Relaxed structures from a DFT study of an N vacancy near the interface of SiO2 on GaN(1-100)

They can include metastable forms and reference structures, such as a clean host or a free molecule. Learned potentials proposed many of the starting structures, and made any amorphous part.

A periodic cell (Ga80H4N79O70Si35, charge +2, net moment 1 μB), relaxed in HSE06:
268
Lattice="12.7344 0 0 0 10.3688 0 -0.7418 0.9081 25.2844" pbc="T T T"
N 10.886 4.721 0.409
N 1.479 10.055 0.516
Ga 10.873 2.783 0.583
Ga 1.452 2.855 0.642
N 1.404 4.792 0.642
N 4.575 4.862 0.628
Ga 10.922 7.919 0.646
Ga 1.409 8.058 0.575
N 10.834 9.863 0.609
N 7.712 4.632 0.693
Ga 7.737 8.037 0.679
Ga 4.612 2.913 0.794
Ga 4.557 8.079 0.788
N 4.61 10.039 0.803
Ga 12.493 0.435 0.897
Ga 7.727 2.725 0.932
N 7.715 10.012 0.889
Ga 12.479 5.415 1.441
N 12.527 2.224 1.532
Ga 9.323 5.38 1.535
Ga 6.171 5.45 1.641
Ga 2.982 5.511 1.583
N 9.343 7.326 1.626
N 12.556 7.404 1.587
Ga 9.356 0.234 1.709
Ga 2.975 0.318 1.66
N 9.414 2.172 1.713
N 2.985 2.261 1.664
N 6.163 7.396 1.675
N 2.915 7.454 1.666
Ga 6.148 0.284 1.813
N 6.119 2.221 1.825
N 12.507 4.791 3.336
Ga 12.519 2.812 3.397
N 2.976 4.826 3.421
N 9.345 4.783 3.41
Ga 12.534 7.762 3.444
Ga 9.36 2.838 3.51
Ga 2.989 2.876 3.485
N 6.154 4.818 3.483
Ga 2.951 8.033 3.493
Ga 6.16 8.006 3.517
Ga 9.342 7.969 3.461
N 9.379 9.936 3.512
N 2.938 9.999 3.474
Ga 6.154 2.869 3.601
N 6.149 9.96 3.586
N 1.361 2.221 4.374
N 4.538 2.211 4.446
N 7.781 2.193 4.438
N 10.97 2.188 4.402
Ga 1.374 5.397 4.354
Ga 7.762 5.432 4.397
Ga 10.93 5.385 4.359
Ga 4.556 5.455 4.405
N 1.37 7.384 4.423
N 4.538 7.404 4.415
N 7.766 7.379 4.415
N 10.947 7.368 4.399
Ga 7.752 0.239 4.457
Ga 1.486 0.317 4.495
Ga 4.559 0.262 4.457
Ga 10.841 0.28 4.503
N 1.366 4.797 6.193
N 4.56 4.802 6.23
N 7.763 4.79 6.226
N 10.938 4.788 6.2
N 1.369 9.969 6.241
Ga 4.556 2.849 6.278
Ga 7.766 2.838 6.277
Ga 10.944 2.841 6.268
Ga 1.365 2.851 6.252
Ga 1.375 8.008 6.283
Ga 4.55 8.02 6.274
Ga 7.756 8.01 6.268
Ga 10.955 7.997 6.268
N 4.543 9.974 6.26
N 7.762 9.966 6.266
N 10.953 9.956 6.255
N 2.953 2.197 7.143
N 6.163 2.197 7.156
N 9.358 2.192 7.177
N 12.522 2.193 7.157
Ga 2.962 5.434 7.154
Ga 6.165 5.428 7.162
Ga 9.348 5.42 7.17
Ga 12.519 5.427 7.167
N -0.198 7.379 7.206
N 2.957 7.387 7.2
N 6.149 7.38 7.162
N 9.363 7.373 7.158
Ga -0.204 10.613 7.199
Ga 2.976 10.616 7.204
Ga 6.15 10.609 7.173
Ga 9.337 10.609 7.199
Ga -0.223 2.833 9.007
Ga 2.964 2.835 8.988
Ga 6.166 2.837 9.002
Ga 9.342 2.832 9.04
N -0.22 4.789 8.99
N 2.955 4.791 8.969
N 6.17 4.789 8.987
N 9.354 4.78 8.996
Ga 6.143 8.01 9.019
Ga 9.369 8.007 9.009
N -0.204 9.959 9.001
N 2.958 9.963 9.002
N 6.145 9.962 8.979
N 9.352 9.964 9
Ga -0.178 8.01 9.085
Ga 2.959 8.017 9.079
N 1.371 2.171 9.862
N 4.567 2.179 9.866
N 7.74 2.205 9.949
N 10.933 2.194 9.941
Ga 1.372 5.449 9.922
Ga 4.561 5.434 9.888
Ga 7.766 5.399 9.949
N 7.763 7.352 9.861
Ga 4.557 10.588 9.929
Ga 7.732 10.618 9.893
Ga 10.945 10.603 9.933
Ga 10.929 5.406 9.966
N 4.553 7.384 9.981
N 10.953 7.361 9.954
Ga 1.381 10.575 9.961
N 1.402 7.393 10.081
Ga 4.555 2.836 11.679
Ga 1.377 2.862 11.653
N 1.361 4.823 11.719
N 4.561 4.792 11.679
Ga 7.772 8.025 11.658
N 4.534 9.947 11.733
N 10.948 9.943 11.732
N 7.72 9.969 11.678
Ga 7.711 2.825 11.828
Ga 10.941 2.84 11.794
N 7.785 4.766 11.795
N 10.906 4.787 11.804
Ga 10.959 7.995 11.792
N 1.385 9.921 11.768
Ga 4.575 8.014 11.863
Ga 1.415 8.004 12.043
N 2.951 2.215 12.519
N -0.164 2.136 12.614
N 9.337 2.136 12.642
N 6.25 7.321 12.61
N 9.32 7.411 12.649
Ga 9.324 10.571 12.606
N 6.092 2.127 12.725
Ga 2.985 5.4 12.664
Ga 6.146 5.366 12.661
Ga -0.203 10.537 12.709
Ga 6.135 10.534 12.681
Ga 2.962 10.606 12.732
Ga -0.213 5.359 12.76
Ga 9.339 5.432 12.818
N -0.242 7.312 12.911
N 3.1 7.356 13.106
H 9.364 2.409 13.625
Si 2.893 2.848 14.168
O 2.88 4.432 14.156
O 5.984 4.391 14.178
O 6.094 9.517 14.189
O 9.156 9.758 14.192
H 2.888 10.262 14.21
Si 0.038 2.749 14.251
Si 5.754 2.824 14.338
O -0.186 4.327 14.25
Si 6.372 7.949 14.262
Si 9.215 8.166 14.262
O -0.226 9.598 14.27
Si 12.149 8.063 14.525
O 9.45 5.022 14.585
O 1.507 2.281 14.778
O 4.27 2.335 14.815
O 5.209 7.056 14.937
Si 3.636 7.467 14.899
O 7.828 7.582 14.889
O 10.604 7.739 14.935
O 11.65 1.916 15.053
O 6.661 2.141 15.446
O 3.698 8.903 15.683
O 0.16 7.372 15.765
O 2.851 6.436 15.852
Si 9.344 4.703 16.157
O 7.884 4.133 16.508
Si 11.36 2.296 16.594
O 10.363 3.529 16.586
Si 7.263 2.699 16.832
O 8.243 1.478 17.147
O 9.606 5.867 17.242
O 0.019 2.739 17.262
Si 3.894 9.16 17.29
O 10.777 1.034 17.409
Si 0.095 7.577 17.385
Si 2.784 6.41 17.485
O 0.393 9.153 17.585
O 2.788 10.288 17.642
O 1.244 6.581 17.941
O 3.623 7.708 17.969
O 5.279 9.63 18.01
O 6.304 2.953 18.088
Si 9.362 1.073 18.189
O 3.419 5.098 18.173
O 11.479 7.276 18.194
Si 1.433 9.992 18.473
Si 10.113 6.532 18.614
Si 0.428 2.511 18.804
O 9.043 10.017 18.796
O 0.804 0.971 19.049
O 1.639 3.467 19.128
O 8.934 7.501 19.136
O 9.413 2.223 19.332
Si 3.101 4.019 19.344
O 4.146 2.803 19.385
Si 5.728 2.556 19.529
Si 5.63 9.848 19.601
O 1.83 9.03 19.687
O 11.95 2.936 19.765
Si 8.55 8.894 19.821
O 6.034 1.018 19.861
O 10.422 5.591 19.927
O 6.943 8.986 20.043
Si 10.596 2.391 20.418
O 4.322 9.545 20.533
O 6.365 3.421 20.757
O 3.138 4.658 20.823
Si 2.921 8.771 20.82
O 3.287 7.222 20.899
O 10.896 0.915 20.977
O 8.158 5.321 21.171
O 5.476 5.842 21.228
O 9.425 9.085 21.198
Si 9.756 5.066 21.305
O 10.086 3.487 21.491
Si 6.676 4.795 21.533
Si 3.875 5.887 21.511
O 12.066 8.974 21.755
Si 10.718 9.89 21.752
O 2.078 9.133 22.15
O 10.334 5.749 22.707
Si 0.591 9.28 22.752
O 3.494 5.808 23.104
O 0.337 10.881 23.065
O 6.685 4.709 23.171
O 10.536 10.373 23.295
O 2.679 0.939 23.771
O 8.212 11.084 23.772
O 5.452 11.11 23.887
O 8.269 6.642 23.962
Si 9.871 6.475 24.074
O 0.532 8.449 24.141
Si 9.739 0.998 24.223
Si 1.154 1.315 24.157
Si 6.893 5.886 24.237
O 5.632 6.866 24.156
O 0.775 2.855 24.348
O 10.28 2.509 24.435
Si 4.039 6.646 24.351
O 10.471 7.909 24.386
H 7.079 8.77 24.45
Si 6.88 1.206 24.53
Si 4.056 1.339 24.479
O 4.1 2.928 24.545
O 3.456 8.114 24.527
O 7.03 2.771 24.657
H 0.693 6.051 24.965

A periodic cell (Ga80H4N79O70Si35, charge +1), relaxed in HSE06:
268
Lattice="12.7344 0 0 0 10.3688 0 -0.7418 0.9081 25.2844" pbc="T T T"
N 10.895 4.725 0.426
Ga 10.878 2.772 0.589
N 4.574 4.852 0.637
Ga 1.403 8.049 0.603
N 10.843 9.89 0.625
N 1.476 10.047 0.562
Ga 1.432 2.841 0.669
N 7.715 4.625 0.704
N 1.392 4.784 0.668
Ga 10.927 7.934 0.662
Ga 7.736 8.03 0.699
Ga 4.603 2.899 0.81
Ga 4.554 8.069 0.806
N 4.612 10.028 0.829
Ga 7.727 2.716 0.945
N 7.708 10.003 0.911
Ga 12.51 0.354 1.134
Ga 12.48 5.447 1.483
N 12.516 2.208 1.551
Ga 9.331 5.375 1.551
Ga 2.976 5.497 1.6
N 9.345 7.324 1.633
N 12.552 7.431 1.618
Ga 9.352 0.232 1.73
Ga 2.98 0.305 1.693
N 9.409 2.171 1.722
N 2.979 2.251 1.679
Ga 6.171 5.439 1.655
N 2.918 7.439 1.677
N 6.161 7.384 1.689
Ga 6.147 0.277 1.838
N 6.115 2.215 1.836
N 12.505 4.787 3.345
Ga 12.512 2.821 3.413
N 2.966 4.815 3.435
N 9.353 4.777 3.421
Ga 9.375 2.821 3.525
Ga 2.965 2.856 3.506
N 6.153 4.808 3.494
Ga 2.942 8.03 3.506
Ga 6.159 8.004 3.529
Ga 9.351 7.974 3.472
Ga 12.531 8.006 3.468
N 9.396 9.935 3.524
N 2.921 9.991 3.495
Ga 6.15 2.858 3.612
N 6.148 9.956 3.609
Ga 1.352 5.425 4.347
Ga 1.316 0.231 4.407
Ga 11.004 0.201 4.416
N 1.344 2.187 4.371
N 7.781 2.188 4.443
N 10.977 2.159 4.4
Ga 4.548 5.445 4.407
Ga 7.768 5.424 4.397
Ga 10.945 5.414 4.354
N 1.355 7.392 4.422
N 4.536 7.394 4.422
N 7.767 7.372 4.42
N 10.959 7.378 4.399
Ga 7.778 0.231 4.46
Ga 4.53 0.252 4.463
N 4.532 2.204 4.452
Ga 1.36 2.828 6.227
Ga 10.945 2.821 6.244
N 1.362 4.786 6.187
N 4.558 4.794 6.236
N 7.762 4.783 6.23
N 10.938 4.778 6.195
N 1.364 9.965 6.231
N 10.955 9.954 6.243
Ga 4.552 2.841 6.277
Ga 7.767 2.83 6.275
Ga 1.371 8.01 6.276
Ga 4.546 8.014 6.274
Ga 7.759 8.005 6.266
Ga 10.956 8 6.26
N 4.541 9.966 6.268
N 7.762 9.959 6.271
N 2.948 2.192 7.143
Ga 2.953 5.425 7.145
N 6.162 2.192 7.158
N 9.359 2.188 7.177
N 12.52 2.184 7.157
Ga 6.165 5.423 7.157
Ga 9.355 5.412 7.161
Ga 12.518 5.416 7.157
N -0.199 7.369 7.21
N 2.954 7.378 7.203
N 6.148 7.375 7.164
N 9.364 7.365 7.159
Ga -0.206 10.6 7.185
Ga 2.954 10.608 7.176
Ga 6.15 10.603 7.164
Ga 9.357 10.602 7.17
Ga -0.224 2.828 8.992
Ga 2.959 2.829 8.976
Ga 6.165 2.833 8.996
Ga 9.344 2.827 9.028
N -0.221 4.784 8.991
N 2.953 4.787 8.969
N 6.17 4.787 8.989
N 9.354 4.776 8.995
Ga 6.142 8.008 9.012
Ga 9.37 8.007 8.998
N -0.205 9.955 9.001
N 2.955 9.962 8.993
N 6.144 9.959 8.979
N 9.354 9.963 8.99
Ga -0.179 8.006 9.073
Ga 2.957 8.016 9.069
N 1.369 2.169 9.861
N 4.566 2.178 9.864
N 7.74 2.203 9.947
N 10.933 2.192 9.94
Ga 1.371 5.446 9.915
Ga 4.558 5.432 9.88
Ga 7.768 5.397 9.941
N 7.763 7.35 9.86
Ga 1.38 10.572 9.948
Ga 4.552 10.585 9.914
Ga 7.736 10.616 9.879
Ga 10.944 10.6 9.92
Ga 10.929 5.404 9.958
N 4.551 7.382 9.979
N 10.952 7.358 9.954
N 1.401 7.391 10.081
Ga 1.376 2.861 11.644
Ga 7.772 8.025 11.649
Ga 4.554 2.836 11.67
N 1.361 4.824 11.717
N 4.56 4.793 11.676
N 4.532 9.949 11.726
N 10.947 9.944 11.727
N 7.721 9.97 11.671
Ga 7.712 2.824 11.817
Ga 10.941 2.839 11.784
N 7.787 4.766 11.795
N 10.906 4.787 11.804
Ga 10.958 7.995 11.782
N 1.385 9.922 11.764
Ga 4.575 8.014 11.852
Ga 1.413 8.004 12.028
N 2.95 2.217 12.517
N -0.165 2.137 12.613
N 9.337 2.136 12.638
N 6.25 7.322 12.607
N 9.319 7.413 12.647
Ga 9.324 10.572 12.595
N 6.092 2.129 12.722
Ga 2.984 5.401 12.658
Ga 6.146 5.367 12.653
Ga -0.203 10.537 12.698
Ga 6.134 10.535 12.668
Ga 2.962 10.606 12.721
Ga -0.214 5.36 12.753
Ga 9.341 5.433 12.814
N -0.242 7.314 12.909
N 3.101 7.359 13.104
H 9.364 2.407 13.621
Si 0.039 2.752 14.246
Si 2.893 2.85 14.162
O -0.184 4.33 14.248
O 2.882 4.434 14.154
O 5.984 4.394 14.175
O 6.095 9.522 14.183
O 9.157 9.762 14.187
H 2.89 10.267 14.202
Si 5.754 2.826 14.331
Si 6.373 7.954 14.255
Si 9.215 8.17 14.255
O -0.227 9.603 14.266
Si 12.148 8.068 14.517
O 9.458 5.037 14.59
O 1.507 2.286 14.777
O 4.27 2.338 14.813
O 5.211 7.064 14.938
Si 3.637 7.473 14.89
O 7.829 7.59 14.886
O 10.604 7.746 14.934
O 11.651 1.925 15.056
O 6.66 2.15 15.446
O 3.697 8.907 15.684
O 2.852 6.443 15.847
O 0.159 7.38 15.761
Si 9.351 4.717 16.161
O 7.89 4.143 16.505
Si 11.364 2.306 16.596
O 10.375 3.546 16.592
Si 7.263 2.712 16.83
O 8.244 1.494 17.151
O 0.027 2.738 17.265
O 9.602 5.876 17.255
Si 3.897 9.161 17.289
O 10.776 1.047 17.411
Si 0.096 7.583 17.38
Si 2.785 6.414 17.478
O 0.399 9.157 17.586
O 2.792 10.29 17.646
O 1.245 6.585 17.934
O 3.626 7.709 17.967
O 5.28 9.631 18.012
O 6.302 2.97 18.084
Si 9.363 1.091 18.196
O 3.419 5.1 18.163
O 11.481 7.285 18.191
Si 1.438 9.991 18.48
Si 10.114 6.547 18.624
Si 0.435 2.511 18.807
O 9.037 10.038 18.804
O 0.809 0.971 19.055
O 1.651 3.462 19.126
O 8.941 7.524 19.141
O 9.419 2.244 19.333
Si 3.105 4.033 19.347
O 4.158 2.825 19.402
Si 5.74 2.571 19.532
Si 5.629 9.86 19.604
O 1.839 9.024 19.687
O 6.041 1.03 19.849
O 11.958 2.945 19.764
Si 8.553 8.914 19.834
O 10.43 5.616 19.939
O 6.942 8.998 20.048
Si 10.603 2.407 20.423
O 4.317 9.573 20.533
O 6.39 3.427 20.756
O 3.124 4.69 20.816
Si 2.922 8.788 20.835
O 3.315 7.247 20.925
O 10.9 0.927 20.97
O 8.166 5.336 21.172
O 5.479 5.831 21.237
O 9.424 9.11 21.208
Si 9.765 5.087 21.322
O 10.098 3.508 21.488
Si 6.69 4.798 21.546
Si 3.88 5.897 21.528
O 12.059 8.993 21.777
Si 10.714 9.917 21.775
O 2.067 9.157 22.151
O 10.341 5.768 22.719
Si 0.586 9.296 22.779
O 3.492 5.804 23.113
O 0.324 10.889 23.099
O 6.706 4.702 23.177
O 10.525 10.419 23.302
O 2.655 0.919 23.82
O 8.203 11.062 23.811
O 5.436 11.09 23.906
O 8.274 6.636 23.97
Si 9.878 6.481 24.101
Si 9.73 1.037 24.249
Si 1.129 1.314 24.21
O 5.632 6.844 24.153
O 0.543 8.453 24.156
Si 6.901 5.877 24.254
O 10.149 2.58 24.393
O 0.778 2.862 24.366
Si 4.04 6.636 24.368
O 10.464 7.926 24.394
Si 4.042 1.324 24.506
O 3.469 8.109 24.534
H 7.053 8.757 24.469
Si 6.864 1.189 24.553
O 4.082 2.914 24.557
O 6.98 2.758 24.669
H 0.68 6.036 24.99

A periodic cell (Ga80H4N79O70Si35, net moment 1 μB), relaxed in HSE06:
268
Lattice="12.7344 0 0 0 10.3688 0 -0.7418 0.9081 25.2844" pbc="T T T"
N 10.894 4.673 0.415
Ga 10.909 2.695 0.604
N 4.573 4.834 0.637
Ga 10.923 7.913 0.629
Ga 1.406 8.025 0.58
N 10.823 9.861 0.607
N 1.5 10.011 0.556
Ga 1.405 2.754 0.699
N 7.713 4.605 0.708
N 1.399 4.709 0.676
Ga 7.742 8.014 0.709
Ga 4.593 2.876 0.817
Ga 4.551 8.053 0.816
N 4.613 10.01 0.847
N 7.711 9.985 0.927
Ga 7.736 2.692 0.955
Ga 12.528 0.132 1.44
Ga 9.341 5.355 1.547
Ga 12.482 5.393 1.455
N 12.552 7.339 1.541
N 12.514 2.111 1.595
Ga 2.964 5.471 1.599
N 9.349 7.305 1.632
Ga 9.373 0.208 1.739
Ga 2.966 0.275 1.708
N 2.984 2.224 1.698
N 9.409 2.152 1.736
Ga 6.17 5.425 1.658
N 2.915 7.415 1.677
N 6.16 7.369 1.695
Ga 6.149 0.268 1.847
N 6.115 2.206 1.844
N 12.505 4.782 3.339
Ga 12.535 8.053 3.344
Ga 12.511 2.817 3.421
N 2.965 4.818 3.441
N 9.355 4.782 3.423
Ga 9.377 2.824 3.529
Ga 2.963 2.855 3.513
N 6.153 4.808 3.501
Ga 2.922 8.042 3.502
Ga 6.159 8.008 3.53
Ga 9.372 7.988 3.467
N 2.878 10.001 3.528
Ga 6.15 2.854 3.616
N 9.442 9.949 3.553
N 6.149 9.959 3.625
Ga 1.34 5.443 4.333
Ga 10.958 5.434 4.338
N 1.355 2.226 4.393
N 10.964 2.202 4.424
Ga 7.774 5.434 4.39
Ga 4.543 5.454 4.401
N 1.326 7.416 4.4
N 4.529 7.404 4.422
N 7.775 7.383 4.418
N 10.99 7.404 4.375
Ga 7.801 0.234 4.458
Ga 11.093 0.241 4.462
Ga 1.224 0.265 4.451
Ga 4.51 0.254 4.463
N 4.534 2.208 4.462
N 7.78 2.193 4.451
Ga 10.943 2.848 6.249
Ga 1.361 2.853 6.23
N 1.361 4.812 6.19
N 4.559 4.807 6.239
N 7.763 4.797 6.231
N 10.94 4.807 6.197
Ga 10.963 8.019 6.24
Ga 7.769 2.842 6.273
Ga 4.552 2.852 6.277
Ga 1.364 8.028 6.257
Ga 4.543 8.028 6.268
Ga 7.763 8.02 6.259
N 1.377 9.975 6.281
N 4.543 9.979 6.279
N 7.763 9.972 6.28
N 10.943 9.964 6.293
Ga 2.951 5.443 7.138
Ga 6.165 5.438 7.15
N 2.951 2.21 7.153
N 6.163 2.207 7.164
N 9.357 2.207 7.189
N 12.52 2.205 7.167
Ga 9.357 5.431 7.154
Ga 12.518 5.439 7.153
N -0.199 7.387 7.213
N 2.951 7.393 7.2
N 6.149 7.389 7.164
N 9.369 7.381 7.155
Ga -0.206 10.613 7.197
Ga 2.958 10.623 7.185
Ga 6.151 10.617 7.159
Ga 9.354 10.618 7.18
Ga -0.224 2.845 8.992
Ga 2.961 2.847 8.975
Ga 6.166 2.85 8.993
Ga 9.343 2.845 9.027
N -0.221 4.803 8.994
N 2.954 4.805 8.972
N 6.171 4.803 8.99
N 9.354 4.795 8.997
Ga 6.144 8.025 9.004
Ga 9.372 8.025 8.989
N -0.204 9.974 9.023
N 2.962 9.979 9.01
N 6.146 9.976 8.984
N 9.348 9.981 9.009
Ga -0.18 8.026 9.066
Ga 2.956 8.034 9.06
N 1.371 2.187 9.866
N 4.568 2.195 9.868
N 10.932 2.21 9.947
Ga 4.559 5.449 9.874
Ga 7.768 5.415 9.934
Ga 1.371 5.464 9.91
N 7.765 7.368 9.86
Ga 4.556 10.602 9.917
Ga 7.733 10.633 9.883
Ga 10.942 10.618 9.925
N 7.739 2.221 9.954
Ga 10.929 5.422 9.953
N 4.551 7.399 9.979
N 10.952 7.376 9.956
Ga 1.383 10.589 9.952
N 1.402 7.408 10.084
Ga 1.378 2.879 11.642
Ga 7.773 8.044 11.645
Ga 4.555 2.854 11.667
N 1.361 4.841 11.718
N 4.562 4.811 11.676
N 4.535 9.966 11.734
N 7.719 9.988 11.68
N 10.946 9.962 11.738
Ga 7.713 2.842 11.816
Ga 10.941 2.856 11.783
N 7.787 4.784 11.795
N 10.906 4.804 11.805
Ga 4.577 8.032 11.845
Ga 10.956 8.014 11.778
N 1.388 9.939 11.773
Ga 1.412 8.02 12.02
N 2.952 2.236 12.519
N -0.162 2.154 12.613
N 9.336 2.155 12.643
Ga 6.147 5.385 12.649
N 6.251 7.34 12.608
N 9.319 7.429 12.649
Ga 9.323 10.59 12.6
N 6.091 2.148 12.725
Ga 2.985 5.417 12.652
Ga -0.202 10.552 12.702
Ga 2.964 10.623 12.724
Ga 6.134 10.552 12.673
Ga -0.214 5.376 12.75
Ga 9.341 5.449 12.81
N -0.243 7.33 12.909
N 3.103 7.373 13.103
H 9.364 2.431 13.625
Si 0.04 2.769 14.242
Si 2.895 2.87 14.16
O -0.186 4.347 14.249
O 5.987 4.415 14.176
O 2.883 4.454 14.151
O 6.097 9.538 14.191
O 9.157 9.778 14.193
H 2.896 10.298 14.208
Si 5.754 2.847 14.328
Si 6.374 7.969 14.254
Si 9.215 8.186 14.255
O -0.227 9.616 14.273
Si 12.147 8.08 14.515
O 9.454 5.041 14.586
O 1.509 2.308 14.779
O 4.272 2.363 14.817
O 5.212 7.078 14.939
Si 3.636 7.481 14.882
O 7.829 7.604 14.887
O 10.603 7.76 14.935
O 11.654 1.933 15.047
O 6.663 2.165 15.439
O 3.691 8.915 15.676
O 2.853 6.451 15.841
O 0.155 7.387 15.761
Si 9.354 4.718 16.156
O 7.894 4.149 16.512
Si 11.364 2.303 16.587
O 10.373 3.542 16.584
Si 7.265 2.716 16.826
O 8.244 1.494 17.137
O 9.617 5.877 17.247
O 0.026 2.732 17.258
Si 3.897 9.165 17.28
O 10.774 1.038 17.392
Si 0.095 7.588 17.379
Si 2.787 6.419 17.471
O 0.396 9.163 17.584
O 2.792 10.293 17.639
O 1.247 6.591 17.928
O 3.631 7.712 17.958
O 5.282 9.633 17.998
O 6.3 2.967 18.076
Si 9.362 1.081 18.181
O 3.419 5.103 18.155
O 11.485 7.283 18.197
Si 1.441 9.992 18.477
Si 10.117 6.54 18.625
Si 0.434 2.512 18.802
O 9.03 10.024 18.776
O 0.818 0.974 19.052
O 1.646 3.472 19.112
O 8.938 7.515 19.131
O 9.42 2.231 19.317
Si 3.103 4.035 19.34
O 4.152 2.821 19.382
Si 5.734 2.568 19.523
Si 5.63 9.855 19.593
O 1.846 9.016 19.672
O 6.037 1.026 19.835
O 11.953 2.943 19.751
Si 8.556 8.909 19.823
O 10.423 5.602 19.933
O 6.944 8.994 20.032
Si 10.602 2.39 20.413
O 4.319 9.564 20.517
O 6.379 3.419 20.746
O 3.126 4.685 20.809
Si 2.924 8.778 20.828
O 10.911 0.908 20.936
O 3.32 7.237 20.904
O 8.16 5.316 21.166
O 5.478 5.822 21.231
O 9.428 9.107 21.189
Si 9.76 5.067 21.32
O 10.09 3.487 21.472
Si 3.881 5.892 21.529
Si 6.685 4.783 21.55
O 12.062 8.986 21.761
Si 10.719 9.911 21.771
O 2.069 9.147 22.135
O 10.345 5.738 22.708
Si 0.588 9.285 22.772
O 3.484 5.804 23.107
O 0.33 10.873 23.095
O 6.689 4.671 23.173
O 10.52 10.425 23.282
O 2.655 0.894 23.823
O 8.195 11.04 23.81
O 5.432 11.064 23.921
O 8.27 6.581 23.954
Si 9.875 6.435 24.101
O 5.631 6.813 24.145
O 0.552 8.42 24.129
Si 1.122 1.283 24.234
Si 9.728 1.025 24.262
Si 6.895 5.842 24.261
O 10.086 2.583 24.366
O 0.8 2.841 24.366
Si 4.04 6.62 24.375
O 10.433 7.895 24.357
Si 4.035 1.299 24.52
O 3.48 8.097 24.534
H 7.048 8.728 24.479
Si 6.865 1.165 24.565
O 4.081 2.891 24.564
O 6.961 2.735 24.678
H 0.689 5.937 24.99
